Relaxed surfaces of IrZn3Ga2Ni6 (P-3m1)

Miller indices refer to the conventional cell with roughly a = 5.1 Å, c = 12.6 Å. A slab's termination, or an adsorbate's site, needn't be the most stable one. Unless it was free, the lattice is the bulk crystal's, which may come from another functional.

A (0001) slab (4 Ga, 2 Ir, 12 Ni and 6 Zn atoms, net moment 4.9 μB), relaxed in r2SCAN:
24
Lattice="5.0935 0 0 -2.5468 4.4111 0 0 0 25.338" pbc="T T F"
Zn 1.281 0.739 7.322
Zn 3.813 0.739 7.322
Zn 2.547 2.932 7.322
Ir 0 2.941 7.56
Ni -1.265 2.21 9.618
Ni 1.265 2.21 9.618
Ni 0 4.401 9.618
Ga 0 0 9.728
Ga 2.547 1.47 11.644
Ni 0 1.48 11.67
Ni -1.265 3.671 11.67
Ni 1.265 3.671 11.67
Ni 1.282 0.74 13.668
Ni 3.811 0.74 13.668
Ga 0 2.941 13.694
Ni 2.547 2.931 13.668
Ga 0 0 15.61
Ni 2.547 0.01 15.72
Ni 1.282 2.201 15.72
Ni 3.812 2.201 15.72
Ir 2.547 1.47 17.778
Zn 0 1.479 18.016
Zn -1.266 3.672 18.016
Zn 1.266 3.672 18.016
